Relaxed structures from a DFT study of the aqueous oxidation of the Ge-Si bond of GeH2(SiH3)-SiH3 (a cluster model of SiGe) by H2O2; 3 further explicit waters

They can include metastable forms and fragments. Learned potentials proposed many of the starting structures.

The reactants' complex (1 Ge, 16 H, 5 O and 2 Si atoms, singlet), relaxed in B3LYP-D4 in a continuum of water:
24
pbc="F F F"
Si -0.476 -1.423 -1.887
Ge -0.956 0.918 -1.961
Si 1.064 2.19 -2.101
O -2.158 -0.342 2.623
O -2.078 -1.212 1.472
O 1.78 -0.154 1.385
O -0.355 1.538 1.935
O 0.278 -2.392 2.052
H 0.596 -1.697 -0.898
H -1.677 -2.221 -1.53
H 0.002 -1.866 -3.224
H -1.841 1.225 -3.19
H -1.753 1.343 -0.709
H 1.981 1.807 -0.995
H 1.749 1.916 -3.392
H 0.795 3.649 -2.009
H 0.893 -1.664 1.801
H 0.435 0.998 1.7
H 2.591 0.037 1.882
H 2.044 -0.124 0.451
H -0.645 1.933 1.098
H -1.244 -1.727 1.652
H 0.504 -3.127 1.462
H -1.53 0.395 2.38

The products' complex (1 Ge, 16 H, 5 O and 2 Si atoms, singlet), relaxed in B3LYP-D4 in a continuum of water:
24
pbc="F F F"
Si 0.884 1.262 -1.742
Ge 1.706 -0.913 -1.174
Si 2.943 -0.67 1.762
O 1.744 -0.954 0.669
O -0.917 -1.059 1.467
O -2.163 -1.394 -0.945
O -1.961 1.52 1.603
O -3.186 1.147 -0.841
H 0.374 1.259 -3.136
H 1.985 2.251 -1.62
H -0.206 1.62 -0.805
H 3.154 -1.203 -1.617
H 0.777 -2.083 -1.538
H 4.075 -1.61 1.559
H 2.37 -0.863 3.115
H 3.458 0.719 1.637
H 0.041 -1.007 1.253
H -1.209 -0.125 1.588
H -1.475 -1.526 -1.616
H -1.67 -1.346 -0.085
H -2.426 1.479 0.731
H -1.278 2.199 1.488
H -4.151 1.081 -0.786
H -2.868 0.218 -0.967

An intermediate (1 Ge, 16 H, 5 O and 2 Si atoms, singlet), relaxed in B3LYP-D4 in a continuum of water:
24
pbc="F F F"
Si -1.43 1.171 -2.675
Ge 0.058 -0.509 -1.841
Si -1.137 -1.996 -0.362
O -0.708 -1.291 2.417
O -0.268 -0.887 1.089
O -0.296 1.737 1.271
O 2.34 -0.709 1.42
O 2.181 1.781 1.483
H -0.858 1.947 -3.809
H -2.708 0.566 -3.137
H -1.756 2.137 -1.588
H 0.561 -1.318 -3.065
H 1.297 0.231 -1.28
H -0.468 -3.18 0.25
H -2.425 -1.57 0.269
H -1.783 -2.749 -1.546
H 1.121 1.867 1.393
H 2.802 -1.026 0.628
H -0.635 2.15 0.461
H -0.382 0.74 1.137
H 1.36 -0.879 1.251
H 2.443 2.12 2.357
H 2.349 0.732 1.467
H -1.657 -1.066 2.406
